Relaxed structures: ZrNCl on GeI2

In the stack, the two sheets are strained by up to about 3% to share a cell.

The stack (Cl8Ge3I6N8Zr8), relaxed in r2SCAN+rVV10:
33
Lattice="7.2666 0 0 -3.6333 6.293 0 0 0 27.2885" pbc="T T F"
I 2.421 0.001 6.988
I 6.054 2.096 6.988
I 2.424 4.195 6.988
Ge 0 0 8.747
Ge 3.634 2.098 8.747
Ge -0.001 4.195 8.75
I 1.205 2.103 10.51
I -2.413 4.194 10.503
I 1.208 6.289 10.515
Cl 2.131 1.214 14.08
Cl 5.764 1.225 14.074
Cl 0.308 4.365 14.068
Cl 3.935 4.368 14.087
Zr 0.309 2.268 15.869
Zr 3.943 2.268 15.871
Zr -1.506 5.415 15.87
Zr 2.126 5.414 15.87
N 0.309 0.171 16.317
N 3.944 0.169 16.317
N -1.507 3.317 16.317
N 2.125 3.316 16.317
N 0.31 2.267 18.027
N 3.943 2.267 18.027
N -1.507 5.414 18.027
N 2.127 5.414 18.027
Zr 0.31 0.168 18.474
Zr 3.943 0.168 18.474
Zr -1.507 3.315 18.474
Zr 2.126 3.314 18.474
Cl 2.128 1.22 20.268
Cl 5.761 1.22 20.268
Cl 0.312 4.366 20.268
Cl 3.945 4.366 20.268
